Relaxed structures from a DFT study of a vacancy of Sn in free-standing monolayer SnS (puckered)

They can include metastable forms and reference structures, such as a clean host or a free molecule. Learned potentials proposed many of the starting structures, and made any amorphous part.

A slab (S50Sn49, charge -1, net moment 1 μB), relaxed in HSE06:
99
Lattice="19.8228 0 0 0 22.1929 0 0 0 19" pbc="T T F"
Sn 11.892 17.613 7.863
Sn 7.934 17.701 7.933
Sn 15.851 17.711 7.926
Sn 11.897 0.001 7.982
Sn 0.022 13.31 8.033
Sn 3.95 13.311 8.042
Sn 7.896 13.273 7.991
Sn 11.882 13.273 7.965
Sn 15.887 13.271 7.981
Sn 0.01 17.811 8.013
Sn 3.961 17.8 8.015
Sn 7.952 22.12 7.969
Sn 15.846 22.171 7.982
Sn 0.031 4.436 8.124
Sn 15.93 4.396 8.114
Sn 11.904 4.475 8.087
Sn 0.031 8.804 8.131
Sn 7.88 8.838 8.123
Sn 11.901 8.873 8.077
Sn 15.881 8.886 8.094
Sn 4 22.172 8.138
Sn 19.816 0.006 8.179
S 2.015 2.767 8.241
Sn 7.895 4.518 8.176
Sn 3.938 8.807 8.159
S 13.863 15.885 8.244
S 9.928 15.886 8.263
S 5.925 16.009 8.339
S 17.864 16.022 8.329
S 6.032 20.354 8.317
S 9.936 20.43 8.305
S 13.847 20.446 8.305
S 17.787 20.405 8.308
S 13.883 2.729 8.435
S 9.887 2.776 8.443
S 9.865 11.52 8.371
S 13.901 11.544 8.376
S 17.887 11.543 8.409
S 5.908 11.551 8.435
S 1.983 16.05 8.388
S 1.999 20.44 8.424
S 17.898 2.647 8.498
S 5.865 2.768 8.538
Sn 3.856 4.331 8.544
S 9.891 7.141 8.492
S 13.891 7.15 8.47
S 17.847 7.153 8.524
S 1.985 11.57 8.455
S 2.023 7.024 8.592
S 5.884 7.06 8.571
S 8.006 18.113 10.427
S 11.895 18.127 10.372
S 15.785 18.13 10.414
S 7.972 0.432 10.489
S 15.812 0.412 10.512
S 11.884 0.466 10.502
S 11.889 13.748 10.464
S 0.001 13.846 10.534
S 3.961 13.841 10.544
S 7.913 13.807 10.491
S 15.881 13.804 10.481
S 3.992 18.266 10.529
S 19.808 18.281 10.526
S 4.148 0.162 10.646
S 11.904 4.935 10.611
S 15.866 4.904 10.625
S 0.019 9.369 10.626
S 7.904 9.373 10.617
S 11.894 9.404 10.576
S 15.862 9.406 10.599
S 19.666 0.153 10.682
S 19.811 4.888 10.678
S 7.932 4.95 10.698
S 3.953 9.379 10.653
Sn 9.91 15.546 10.808
Sn 13.88 15.545 10.788
Sn 9.917 19.84 10.814
Sn 13.879 19.858 10.81
Sn 9.916 2.178 10.931
Sn 13.879 2.161 10.934
Sn 9.908 11.145 10.903
Sn 17.851 11.125 10.937
Sn 13.878 11.159 10.912
Sn 1.98 15.588 10.901
Sn 5.958 15.594 10.866
Sn 17.83 15.601 10.854
Sn 1.99 20.025 10.95
Sn 5.919 20.069 10.874
Sn 17.888 20.107 10.87
Sn 5.901 1.993 11.045
Sn 17.906 2.026 11.002
S 3.94 4.923 10.951
Sn 17.857 6.607 11.041
Sn 9.93 6.671 11.016
Sn 13.906 6.651 10.983
Sn 1.976 11.13 10.978
Sn 5.932 11.132 10.962
Sn 1.891 6.625 11.137
Sn 5.955 6.681 11.109

A slab (S50Sn49), relaxed in HSE06:
99
Lattice="19.8228 0 0 0 22.1929 0 0 0 19" pbc="T T F"
S 1.985 2.86 7.8
Sn 4.019 22.135 8.049
Sn 15.897 4.369 8.123
Sn 11.906 4.455 8.141
Sn 19.778 4.557 8.053
Sn 11.871 17.666 8.102
Sn 15.841 17.748 8.14
Sn 15.837 22.135 8.071
Sn 7.951 22.154 8.143
Sn 11.892 22.165 8.107
Sn 7.925 4.662 8.21
Sn 3.915 8.831 8.174
Sn 7.88 8.866 8.206
Sn 11.906 8.878 8.172
Sn 15.859 8.889 8.17
Sn 19.82 8.866 8.162
Sn 3.95 13.281 8.179
Sn 7.912 13.251 8.173
Sn 11.869 13.289 8.184
Sn 15.859 13.323 8.164
Sn 19.812 13.31 8.169
Sn 3.977 17.689 8.157
Sn 7.911 17.683 8.162
Sn 0.026 17.79 8.17
Sn 19.803 22.19 8.167
S 17.795 20.377 8.422
S 13.873 2.688 8.497
S 17.89 2.656 8.488
S 9.863 2.796 8.526
S 13.883 7.138 8.539
S 13.826 15.925 8.479
S 9.865 15.96 8.548
S 17.881 16.062 8.54
S 9.899 20.422 8.503
S 13.832 20.421 8.478
S 2.081 20.478 8.495
S 1.951 7.106 8.559
S 5.898 7.091 8.563
S 9.901 7.141 8.574
S 17.824 7.152 8.551
S 5.923 11.53 8.571
S 9.879 11.496 8.564
S 1.964 11.561 8.56
S 13.878 11.585 8.554
S 17.832 11.573 8.556
S 5.954 15.94 8.551
S 1.983 15.996 8.554
S 5.945 20.454 8.572
S 5.976 2.809 8.668
Sn 3.641 3.148 9.418
S 3.895 0.947 10.531
S 15.85 0.428 10.591
S 11.9 0.485 10.622
S 0.005 4.857 10.605
S 15.867 4.866 10.644
S 11.873 18.174 10.614
S 15.801 18.167 10.632
S 19.719 0.214 10.672
S 8.044 0.412 10.666
S 11.915 4.912 10.672
S 7.931 4.997 10.749
S 3.927 9.34 10.695
S 7.879 9.289 10.738
S 11.905 9.349 10.695
S 15.852 9.359 10.694
S 19.802 9.355 10.688
S 7.918 13.737 10.693
S 3.949 13.771 10.702
S 11.869 13.76 10.697
S 15.87 13.84 10.679
S 19.81 13.804 10.685
S 3.994 18.177 10.669
S 7.915 18.219 10.69
S 0.075 18.36 10.684
Sn 17.94 2.079 11.006
Sn 10.01 2.248 11.02
Sn 13.928 2.185 11.013
Sn 13.877 15.587 11.017
Sn 9.944 19.932 11.032
Sn 13.897 19.894 11.008
Sn 2.039 20.04 11.022
Sn 17.94 20.192 10.99
S 3.839 4.873 11.06
Sn 13.924 6.626 11.052
Sn 17.848 6.569 11.054
Sn 1.83 6.664 11.078
Sn 5.948 6.718 11.071
Sn 9.978 6.689 11.101
Sn 1.952 11.086 11.082
Sn 5.905 11.063 11.093
Sn 9.899 11.065 11.08
Sn 13.883 11.098 11.077
Sn 17.829 11.099 11.075
Sn 1.975 15.523 11.074
Sn 5.941 15.484 11.078
Sn 9.902 15.472 11.076
Sn 17.836 15.577 11.059
Sn 5.945 19.885 11.075
Sn 6.235 2.148 11.2

A slab (S50Sn49, charge -2), relaxed in HSE06:
99
Lattice="19.8228 0 0 0 22.1929 0 0 0 19" pbc="T T F"
Sn 0.099 4.225 8.043
Sn 3.868 4.225 8.043
Sn 11.895 13.333 8.048
Sn 11.894 17.622 7.987
Sn 7.935 17.749 8.049
Sn 15.855 17.749 8.049
Sn 7.955 22.11 8.049
Sn 15.834 22.108 8.049
Sn 7.858 4.373 8.093
Sn 15.933 4.374 8.094
Sn 11.895 4.452 8.073
Sn 0.027 8.826 8.089
Sn 3.939 8.825 8.086
Sn 7.891 8.883 8.091
Sn 11.896 8.883 8.078
Sn 15.898 8.882 8.09
Sn 0.014 13.344 8.091
Sn 3.952 13.343 8.09
Sn 7.905 13.318 8.057
Sn 15.885 13.318 8.059
Sn 0.007 17.841 8.107
Sn 3.959 17.84 8.105
Sn 11.896 22.136 8.056
Sn 0.009 0.041 8.199
Sn 3.956 0.04 8.198
S 1.984 2.512 8.293
S 9.913 2.721 8.436
S 13.878 2.723 8.437
S 9.897 7.156 8.439
S 13.893 7.154 8.44
S 9.88 11.58 8.42
S 13.91 11.581 8.421
S 9.926 15.898 8.369
S 13.863 15.899 8.369
S 5.919 16.051 8.426
S 17.87 16.05 8.427
S 6.047 20.353 8.398
S 9.953 20.39 8.422
S 13.835 20.387 8.423
S 17.743 20.352 8.4
S 5.936 2.582 8.482
S 17.854 2.581 8.484
S 1.983 7.092 8.469
S 5.934 7.141 8.46
S 17.854 7.141 8.463
S 1.983 11.605 8.465
S 5.913 11.586 8.452
S 17.876 11.587 8.455
S 1.984 16.078 8.467
S 1.983 20.466 8.489
S 8.012 18.107 10.544
S 11.894 18.102 10.502
S 15.776 18.105 10.546
S 8.001 0.421 10.565
S 15.788 0.42 10.565
S 11.895 0.477 10.558
S 0.012 4.814 10.574
S 3.956 4.816 10.572
S 7.911 4.903 10.592
S 11.895 4.948 10.583
S 15.879 4.904 10.593
S 0.013 9.364 10.599
S 3.952 9.362 10.596
S 7.917 9.382 10.598
S 11.895 9.393 10.581
S 15.872 9.381 10.598
S 0.01 13.846 10.597
S 3.957 13.847 10.596
S 7.898 13.815 10.563
S 11.894 13.753 10.552
S 15.891 13.817 10.565
S 3.977 18.306 10.613
S 19.813 18.307 10.616
S 4.153 0.163 10.708
S 19.637 0.163 10.71
Sn 9.916 2.187 10.942
Sn 13.873 2.187 10.943
Sn 9.877 6.652 10.946
Sn 13.913 6.652 10.947
Sn 9.903 11.135 10.935
Sn 13.886 11.134 10.936
Sn 9.905 15.546 10.905
Sn 13.883 15.547 10.906
Sn 5.952 15.597 10.941
Sn 17.838 15.598 10.943
Sn 9.914 19.832 10.928
Sn 13.874 19.83 10.929
Sn 5.899 20.129 10.948
Sn 5.902 2.044 11
Sn 17.888 2.042 11.002
Sn 1.983 6.489 10.979
Sn 5.864 6.565 10.962
Sn 17.928 6.565 10.964
Sn 1.984 11.089 10.973
Sn 5.924 11.097 10.963
Sn 17.863 11.098 10.966
Sn 1.983 15.588 10.969
Sn 1.984 20.068 11.013
Sn 17.889 20.128 10.951

A slab (S50Sn49, charge +2), relaxed in r2SCAN+rVV10:
99
Lattice="19.7938 0 0 0 21.7673 0 0 0 19" pbc="T T F"
S 17.827 20.125 7.65
Sn 0.132 0.147 7.839
Sn 15.667 0.178 7.821
S 1.938 2.767 7.855
Sn 19.781 4.582 8.037
Sn 0.006 17.348 8.033
Sn 15.829 17.385 8.041
Sn 4.064 21.708 7.979
Sn 11.754 0.056 8.054
Sn 15.855 4.386 8.095
Sn 7.902 21.701 8.124
Sn 11.81 4.384 8.211
Sn 0.022 8.688 8.244
Sn 15.81 12.982 8.244
Sn 19.78 12.971 8.234
Sn 3.957 17.309 8.157
Sn 7.904 17.325 8.223
Sn 11.866 17.388 8.17
Sn 7.839 4.607 8.28
Sn 3.918 8.675 8.311
Sn 11.877 8.703 8.327
Sn 15.819 8.714 8.268
Sn 3.97 12.986 8.318
Sn 11.86 13.023 8.343
S 17.849 2.64 8.393
Sn 7.884 8.671 8.407
Sn 7.923 13.038 8.352
S 2.059 20.093 8.352
S 13.771 20.144 8.387
S 13.901 2.569 8.51
S 17.806 15.69 8.547
S 9.787 2.734 8.62
S 5.915 19.981 8.587
S 9.868 20.007 8.575
S 1.981 6.92 8.716
S 13.83 6.945 8.692
S 17.798 6.978 8.669
S 1.975 11.273 8.744
S 17.784 11.253 8.703
S 1.911 15.649 8.663
S 5.929 15.597 8.699
S 9.902 15.654 8.719
S 13.91 15.717 8.678
S 5.941 2.739 8.766
S 5.898 6.934 8.777
S 9.929 6.877 8.787
S 5.963 11.268 8.805
S 9.898 11.296 8.826
S 13.827 11.274 8.76
Sn 3.598 3.089 9.475
Sn 17.812 19.979 10.057
S 16.085 0.147 10.409
S 19.525 0.057 10.436
S 3.815 0.831 10.511
S 19.611 18.233 10.524
S 16.043 18.251 10.535
S 11.834 0.521 10.608
S 0.015 4.675 10.62
S 7.959 0.344 10.665
S 15.865 4.716 10.658
S 3.877 17.848 10.657
S 11.937 17.932 10.67
S 11.991 4.597 10.796
S 15.818 9.076 10.821
S 19.77 9.107 10.791
S 15.851 13.505 10.768
S 19.741 13.482 10.761
S 7.877 17.867 10.758
Sn 17.873 2.135 10.902
S 7.882 4.824 10.864
S 3.93 9.114 10.862
S 11.881 9.095 10.877
S 3.911 13.499 10.85
S 7.922 13.53 10.883
S 11.922 13.55 10.874
Sn 1.96 19.791 10.92
Sn 13.71 2.345 11.031
S 7.929 9.035 10.958
Sn 13.852 19.817 10.956
Sn 9.86 2.193 11.124
Sn 17.806 15.254 11.107
Sn 5.87 19.523 11.124
Sn 9.906 19.59 11.136
S 3.819 4.728 11.208
Sn 17.852 6.409 11.179
Sn 1.804 6.509 11.246
Sn 13.941 6.472 11.205
Sn 17.794 10.833 11.247
Sn 1.939 15.21 11.203
Sn 13.889 15.261 11.213
Sn 6.135 2.035 11.311
Sn 9.919 6.464 11.308
Sn 5.901 6.55 11.298
Sn 1.937 10.84 11.285
Sn 5.913 10.819 11.335
Sn 9.914 10.826 11.35
Sn 13.871 10.823 11.299
Sn 5.915 15.249 11.254
Sn 9.905 15.269 11.269

A slab (S50Sn49, charge +2), relaxed in rev-vdW-DF2:
99
Lattice="20.2639 0 0 0 21.2164 0 0 0 19" pbc="T T F"
S 18.272 19.501 7.679
Sn 0.12 0.166 7.871
Sn 16.063 0.206 7.879
S 1.97 2.572 7.88
Sn 20.259 4.481 8.034
Sn 0.013 16.956 7.991
Sn 16.198 16.998 8
Sn 4.157 21.129 7.972
Sn 12.075 0.109 8.087
Sn 16.234 4.336 8.09
Sn 8.112 0.024 8.165
Sn 12.076 4.339 8.216
Sn 0.035 8.516 8.191
Sn 16.205 8.547 8.204
Sn -0.002 12.714 8.174
Sn 16.19 12.726 8.176
Sn 4.073 16.935 8.15
Sn 8.107 16.95 8.208
Sn 12.147 17.019 8.153
Sn 8.006 4.487 8.273
Sn 4.005 8.476 8.267
Sn 12.17 8.543 8.274
Sn 4.068 12.716 8.271
Sn 8.12 12.769 8.302
Sn 12.142 12.761 8.286
S 2.087 19.496 8.337
S 18.262 2.524 8.36
Sn 8.047 8.538 8.36
S 18.231 15.233 8.441
S 14.123 19.549 8.379
S 14.242 2.443 8.48
S 6.091 19.412 8.55
S 10.095 19.479 8.546
S 10.057 2.575 8.583
S 14.164 6.727 8.601
S 18.22 6.749 8.571
S 2.033 10.945 8.636
S 14.15 10.95 8.644
S 18.207 10.953 8.591
S 1.992 15.198 8.573
S 6.088 15.157 8.627
S 10.138 15.207 8.649
S 14.218 15.271 8.582
S 5.996 2.613 8.732
S 10.153 6.649 8.685
S 2.019 6.702 8.658
S 6.069 6.724 8.7
S 6.114 10.928 8.703
S 10.148 10.969 8.724
Sn 3.638 2.951 9.529
Sn 18.24 19.413 10.112
S 19.997 0.034 10.489
S 16.484 0.1 10.493
S 3.919 0.676 10.56
S 0.002 4.532 10.639
S 16.436 17.658 10.565
S 20.078 17.651 10.558
S 8.15 0.321 10.742
S 12.151 0.418 10.679
S 16.243 4.565 10.684
S 16.218 13.13 10.742
S 20.226 13.108 10.742
S 4 17.34 10.7
S 12.2 17.408 10.707
S 12.273 4.47 10.824
S 16.202 8.822 10.788
S 20.227 8.855 10.77
S 8.076 17.354 10.792
Sn 18.317 2.204 10.924
S 8.064 4.62 10.882
S 4.028 8.845 10.854
S 12.168 8.82 10.863
S 4.018 13.098 10.851
S 8.118 13.123 10.878
S 12.214 13.153 10.867
Sn 1.98 19.317 10.938
Sn 14.074 2.321 11.039
S 8.139 8.777 10.956
Sn 18.23 14.934 11.044
Sn 14.201 19.316 10.972
Sn 10.151 2.197 11.135
Sn 18.277 6.337 11.136
Sn 2.02 14.871 11.146
Sn 6.043 19.064 11.122
Sn 10.161 19.139 11.138
Sn 1.849 6.411 11.228
Sn 10.111 6.41 11.248
Sn 14.276 6.41 11.163
Sn 1.986 10.631 11.218
Sn 14.207 10.62 11.222
Sn 18.22 10.65 11.173
Sn 6.076 14.909 11.215
Sn 10.144 14.918 11.232
Sn 14.201 14.923 11.153
Sn 6.303 2.072 11.321
S 3.912 4.602 11.267
Sn 6.041 6.437 11.255
Sn 6.044 10.616 11.273
Sn 10.16 10.629 11.287

A slab (S50Sn49, charge +1, net moment 1 μB), relaxed in r2SCAN+rVV10:
99
Lattice="19.7938 0 0 0 21.7673 0 0 0 19" pbc="T T F"
S 1.957 2.781 7.78
Sn 15.747 0.079 7.878
Sn 11.828 0.018 8.015
Sn 0.058 0.102 7.961
Sn 19.767 4.541 7.992
Sn 0.025 17.394 8.039
Sn 15.828 17.403 8.028
S 17.791 20.063 8.019
Sn 4.041 21.709 7.965
Sn 11.858 4.385 8.132
Sn 15.853 4.351 8.054
Sn 3.974 17.347 8.11
Sn 11.868 17.37 8.088
Sn 7.932 21.74 8.089
Sn 7.893 4.59 8.203
Sn 0.018 8.693 8.158
Sn 3.929 8.665 8.207
Sn 11.876 8.707 8.21
Sn 15.825 8.722 8.175
Sn 3.957 13.025 8.206
Sn 7.914 13.035 8.231
Sn 11.858 13.036 8.226
Sn 15.826 13.027 8.155
Sn 19.79 13.017 8.152
Sn 7.91 17.356 8.15
Sn 7.87 8.693 8.268
S 17.855 2.621 8.403
S 2.06 20.076 8.386
S 13.813 20.07 8.385
S 13.86 2.613 8.476
S 9.837 2.71 8.545
S 17.832 15.71 8.513
S 5.935 20.017 8.546
S 9.882 20.014 8.505
S 1.978 6.929 8.616
S 13.849 6.963 8.597
S 17.798 6.99 8.588
S 1.975 11.299 8.632
S 13.84 11.313 8.639
S 17.803 11.296 8.603
S 5.944 15.619 8.608
S 1.955 15.666 8.576
S 9.886 15.659 8.621
S 13.868 15.663 8.553
S 5.951 2.741 8.677
S 5.898 6.918 8.66
S 9.884 6.955 8.674
S 5.936 11.305 8.679
S 9.887 11.286 8.685
Sn 3.608 3.095 9.41
S 15.896 0.35 10.446
S 19.622 0.165 10.508
S 3.848 0.855 10.473
S 15.911 18.02 10.537
Sn 17.873 19.86 10.494
S 8.012 0.378 10.624
S 11.888 0.455 10.555
S 0.021 4.703 10.564
S 15.854 4.723 10.602
S 3.937 17.845 10.622
S 11.914 17.883 10.599
S 19.766 18.08 10.558
S 11.914 4.733 10.688
S 3.933 9.127 10.748
S 15.828 9.123 10.717
S 19.775 9.131 10.698
S 3.926 13.512 10.74
S 15.852 13.529 10.678
S 19.768 13.508 10.677
S 7.898 17.876 10.686
S 7.912 4.822 10.769
S 7.885 9.091 10.812
S 11.886 9.117 10.752
S 7.923 13.506 10.763
S 11.894 13.526 10.755
Sn 17.889 2.123 10.923
Sn 2.004 19.742 10.937
Sn 13.877 19.679 10.941
Sn 13.908 2.136 10.991
Sn 9.978 2.208 11.049
S 3.832 4.753 11.122
Sn 17.838 6.417 11.095
Sn 1.818 6.536 11.146
Sn 13.911 6.475 11.114
Sn 17.801 10.866 11.139
Sn 1.958 15.234 11.113
Sn 13.872 15.273 11.093
Sn 17.814 15.27 11.06
Sn 5.913 19.541 11.07
Sn 9.932 19.596 11.058
Sn 6.192 2.088 11.22
Sn 9.961 6.499 11.203
Sn 5.941 6.563 11.177
Sn 9.898 10.841 11.207
Sn 1.949 10.859 11.167
Sn 5.902 10.855 11.208
Sn 13.869 10.854 11.174
Sn 5.926 15.237 11.153
Sn 9.902 15.242 11.164

A slab (S50Sn49, charge +1, net moment 1 μB), relaxed in rev-vdW-DF2:
99
Lattice="20.2639 0 0 0 21.2164 0 0 0 19" pbc="T T F"
S 1.938 2.574 7.819
Sn 4.109 21.151 7.924
Sn 16.216 0.056 8.037
Sn 4.041 12.742 8.047
Sn 16.207 12.79 8.05
Sn 0.012 17.042 8.016
Sn 4.062 16.969 8.002
Sn 8.109 16.995 8.032
Sn 12.162 16.992 7.997
Sn 16.226 17.057 8.018
Sn 0.009 0.102 8.057
Sn 8.151 0.086 8.062
Sn 12.174 0.101 8.062
Sn 12.152 4.33 8.122
Sn 16.225 4.303 8.128
Sn 20.236 4.441 8.094
Sn 0.015 8.528 8.096
Sn 12.146 8.552 8.137
Sn 16.204 8.562 8.127
Sn 8.094 12.726 8.06
Sn 12.155 12.785 8.069
Sn 20.252 12.773 8.057
Sn 8.053 4.49 8.185
Sn 4.008 8.46 8.155
Sn 8.046 8.553 8.151
S 18.196 19.418 8.327
S 2.09 19.474 8.319
S 14.182 2.506 8.438
S 18.256 2.498 8.398
S 2.012 10.958 8.437
S 14.177 10.987 8.446
S 18.217 10.985 8.449
S 2.033 15.202 8.373
S 6.097 15.178 8.366
S 10.104 15.208 8.392
S 14.125 15.166 8.351
S 18.263 15.254 8.384
S 6.101 19.464 8.383
S 10.113 19.506 8.383
S 14.162 19.476 8.364
S 10.108 2.552 8.458
S 1.982 6.703 8.538
S 6.048 6.695 8.514
S 10.105 6.728 8.519
S 14.184 6.739 8.485
S 18.213 6.749 8.495
S 6.064 10.933 8.458
S 10.101 10.912 8.456
S 6 2.626 8.594
Sn 3.639 2.959 9.441
S 3.961 0.703 10.499
S 20.215 0.218 10.605
S 8.191 0.345 10.641
S 16.224 0.348 10.613
S 12.18 0.369 10.64
S 4.045 13.103 10.623
S 8.097 13.082 10.639
S 12.119 13.083 10.645
S 20.259 13.126 10.631
S 16.217 13.155 10.625
S 4.079 17.318 10.575
S 12.146 17.338 10.572
S 16.156 17.284 10.577
S 0.081 17.416 10.593
S 8.082 17.366 10.624
S 12.169 4.614 10.704
S 16.217 4.587 10.702
S 20.259 4.569 10.679
S 8.057 8.825 10.737
S 4.022 8.855 10.722
S 12.16 8.866 10.71
S 16.194 8.881 10.7
S 20.228 8.898 10.672
S 8.092 4.636 10.77
Sn 6.064 14.907 10.941
Sn 14.214 14.998 10.935
Sn 6.087 19.101 10.946
Sn 14.231 19.132 10.94
Sn 2.036 19.239 10.903
Sn 18.358 19.321 10.931
Sn 18.363 2.12 10.979
Sn 10.252 2.216 11.018
Sn 14.254 2.164 11.019
Sn 1.996 10.683 11.016
Sn 6.044 10.661 11.04
Sn 10.135 10.693 11.025
Sn 14.186 10.688 11.026
Sn 18.218 10.701 11.025
Sn 2.025 14.936 10.951
Sn 10.138 14.881 10.964
Sn 18.228 14.962 10.957
Sn 10.177 19.156 10.966
S 3.922 4.642 11.14
Sn 10.175 6.438 11.099
Sn 14.228 6.42 11.062
Sn 18.257 6.363 11.074
Sn 1.875 6.45 11.122
Sn 6.092 6.493 11.074
Sn 6.354 2.12 11.181

A slab (S50Sn49), relaxed in rev-vdW-DF2:
99
Lattice="20.2639 0 0 0 21.2164 0 0 0 19" pbc="T T F"
S 1.987 2.595 7.796
Sn 16.224 0.042 8.048
Sn 20.24 4.426 8.027
Sn 4.125 21.128 7.97
Sn 0.021 0.096 8.094
Sn 8.152 0.065 8.123
Sn 12.181 0.081 8.092
Sn 12.155 4.312 8.12
Sn 16.235 4.277 8.094
Sn 0.021 8.526 8.122
Sn 16.208 8.557 8.136
Sn 4.046 12.749 8.135
Sn 8.097 12.74 8.147
Sn 16.206 12.791 8.121
Sn 20.258 12.776 8.125
Sn 0.018 17.035 8.09
Sn 4.071 16.96 8.1
Sn 8.111 16.984 8.134
Sn 12.159 16.99 8.083
Sn 16.225 17.049 8.093
Sn 8.064 4.482 8.191
Sn 4.01 8.464 8.159
Sn 8.041 8.543 8.188
Sn 12.153 8.548 8.153
Sn 12.147 12.783 8.159
S 18.263 2.493 8.428
S 14.133 15.18 8.45
S 18.211 19.425 8.381
S 2.103 19.466 8.4
S 14.167 19.475 8.441
S 14.181 2.506 8.472
S 10.102 2.553 8.499
S 14.18 6.747 8.503
S 18.216 6.768 8.51
S 10.105 10.927 8.537
S 2.015 10.972 8.517
S 6.071 10.958 8.544
S 14.175 10.997 8.519
S 18.218 10.994 8.507
S 2.033 15.206 8.483
S 6.105 15.178 8.504
S 10.111 15.215 8.527
S 18.266 15.257 8.479
S 6.107 19.45 8.49
S 10.116 19.499 8.469
S 6.008 2.633 8.624
S 1.998 6.714 8.555
S 6.043 6.695 8.551
S 10.104 6.74 8.555
Sn 3.646 2.965 9.454
S 3.958 0.717 10.524
S 20.234 0.238 10.635
S 16.235 0.358 10.617
S 0.005 4.569 10.617
S 16.179 17.31 10.639
S 12.156 17.354 10.643
S 8.19 0.355 10.69
S 12.184 0.382 10.662
S 12.172 4.617 10.698
S 16.221 4.591 10.664
S 4.025 8.857 10.726
S 12.163 8.858 10.724
S 16.198 8.87 10.707
S 20.231 8.889 10.691
S 4.041 13.102 10.701
S 8.109 13.084 10.716
S 12.137 13.087 10.724
S 20.255 13.126 10.688
S 16.218 13.155 10.685
S 4.08 17.317 10.658
S 0.075 17.431 10.654
S 8.091 17.371 10.713
S 8.094 4.641 10.775
S 8.058 8.822 10.769
Sn 18.377 2.121 10.997
Sn 10.258 2.219 11.049
Sn 14.266 2.162 11.037
Sn 14.212 14.979 11.029
Sn 6.086 19.087 11.045
Sn 14.244 19.135 11.014
Sn 2.041 19.236 10.98
Sn 10.186 19.152 11.047
Sn 18.356 19.323 10.979
Sn 18.266 6.345 11.067
Sn 1.87 6.441 11.125
Sn 10.184 6.432 11.121
Sn 14.238 6.411 11.064
Sn 6.091 6.485 11.101
Sn 6.04 10.649 11.115
Sn 2.002 10.665 11.088
Sn 10.132 10.667 11.097
Sn 14.19 10.666 11.09
Sn 18.22 10.68 11.074
Sn 2.023 14.919 11.057
Sn 6.07 14.885 11.078
Sn 10.142 14.866 11.097
Sn 18.233 14.95 11.05
Sn 6.356 2.133 11.204
S 3.92 4.635 11.17

A slab (S50Sn49, charge -1, net moment 1 μB), relaxed in rev-vdW-DF2:
99
Lattice="20.2639 0 0 0 21.2164 0 0 0 19" pbc="T T F"
Sn 8.099 0.031 8.004
Sn 16.219 0.031 8.006
Sn 12.159 0.062 8.015
Sn 12.159 8.538 8.036
Sn 0.012 12.779 8.044
Sn 4.04 12.778 8.043
Sn 8.093 12.765 8.014
Sn 12.158 12.803 8.044
Sn 16.223 12.765 8.015
Sn 0.003 17.044 8.009
Sn 4.049 17.044 8.008
Sn 8.087 17.041 8.001
Sn 12.158 16.964 7.967
Sn 16.229 17.04 8.002
Sn 0.045 0.107 8.098
Sn 4.008 0.107 8.096
Sn 0.114 4.143 8.135
Sn 3.938 4.142 8.138
Sn 8.06 4.289 8.073
Sn 12.159 4.305 8.056
Sn 16.258 4.288 8.073
Sn 0.014 8.473 8.055
Sn 4.039 8.474 8.054
Sn 8.081 8.526 8.056
Sn 16.235 8.527 8.056
S 10.156 15.152 8.317
S 14.16 15.151 8.317
S 6.128 19.406 8.301
S 18.188 19.406 8.303
S 10.143 19.465 8.336
S 14.174 19.465 8.336
S 6.054 2.462 8.449
S 10.124 2.508 8.388
S 14.194 2.508 8.389
S 6.061 6.702 8.408
S 10.123 6.727 8.397
S 14.194 6.726 8.397
S 18.256 6.703 8.409
S 2.026 10.977 8.409
S 6.057 10.966 8.389
S 10.105 10.955 8.361
S 14.211 10.955 8.361
S 18.259 10.966 8.39
S 2.026 15.225 8.379
S 6.062 15.229 8.36
S 18.255 15.228 8.361
S 2.026 19.481 8.387
S 18.263 2.46 8.451
S 2.027 6.668 8.453
S 2.026 2.374 8.559
S 12.158 17.309 10.534
S 4.161 0.178 10.649
S 8.118 0.34 10.581
S 16.198 0.339 10.583
S 12.158 0.371 10.584
S 8.095 4.605 10.633
S 12.159 4.618 10.623
S 16.223 4.606 10.634
S 0.006 8.85 10.615
S 4.048 8.85 10.614
S 8.098 8.862 10.613
S 12.158 8.872 10.594
S 16.218 8.861 10.613
S 0.003 13.122 10.602
S 4.05 13.122 10.601
S 8.084 13.11 10.571
S 12.158 13.054 10.592
S 16.233 13.11 10.572
S 8.168 17.272 10.554
S 16.148 17.271 10.554
S 0.005 17.368 10.571
S 4.047 17.369 10.57
S 20.156 0.177 10.651
S 0 4.57 10.686
S 4.053 4.57 10.687
Sn 10.124 2.159 10.947
Sn 14.193 2.159 10.949
Sn 10.136 10.691 10.937
Sn 14.181 10.69 10.937
Sn 2.027 14.932 10.947
Sn 6.076 14.943 10.933
Sn 10.11 14.931 10.902
Sn 14.206 14.932 10.901
Sn 18.24 14.943 10.934
Sn 10.113 19.099 10.899
Sn 14.203 19.098 10.899
Sn 5.992 19.27 10.882
Sn 18.324 19.27 10.884
Sn 6.002 2.073 11.017
Sn 18.316 2.073 11.019
Sn 2.026 6.305 11.033
Sn 6.024 6.368 10.979
Sn 10.109 6.417 10.965
Sn 14.208 6.418 10.965
Sn 18.294 6.367 10.979
Sn 2.027 10.644 10.975
Sn 6.074 10.652 10.96
Sn 18.243 10.652 10.96
Sn 2.026 19.218 10.959
